Relaxed point defects in Ni3Zn (Pm-3m)

Each is one defect in a periodic cell, named by the atoms that it adds and removes. Nearby atoms may have rearranged, and its site needn't be the most stable one. Unless it was free, the lattice is the bulk crystal's, which may come from another functional.

One interstitial H atom (HNi27Zn9, net moment 12.3 μB), relaxed in r2SCAN with the lattice free:
37
Lattice="10.6139 -3.5386 7.0762 3.5386 -7.0762 10.6139 10.6143 -10.6143 10.6143" pbc="T T T"
Zn 3.562 -3.518 3.55
Ni 5.328 -3.521 5.325
Zn 7.092 -7.058 7.096
Ni 5.328 -5.29 7.097
Ni 8.862 -5.29 7.093
Ni 5.327 -7.064 8.86
Ni 8.864 -7.057 8.86
Ni 10.629 -5.292 8.86
Zn 10.631 -10.603 10.625
Ni 8.863 -8.831 10.623
Zn 7.1 -7.063 10.625
Zn 10.63 -7.057 10.625
Ni 8.863 -10.6 12.395
Ni 12.404 -10.632 12.398
Ni 7.102 -8.831 12.396
Ni 10.6 -8.83 12.397
H 12.403 -8.83 12.398
Ni 14.205 -8.829 12.399
Ni 12.403 -12.368 14.167
Ni 15.941 -12.368 14.171
Zn 10.629 -10.603 14.17
Zn 14.175 -10.603 14.171
Ni 12.402 -8.831 14.201
Ni 12.402 -14.103 15.937
Ni 10.628 -12.366 15.938
Ni 14.176 -12.368 15.937
Ni 17.708 -12.371 15.938
Ni 12.401 -10.605 15.938
Zn 14.175 -14.132 17.709
Zn 17.71 -14.137 17.705
Ni 15.943 -12.37 17.703
Ni 14.172 -15.906 19.474
Ni 17.712 -15.903 19.473
Ni 15.943 -14.131 19.472
Ni 15.942 -15.905 21.209
Ni 19.479 -15.906 21.239
Ni 19.479 -17.675 23.012
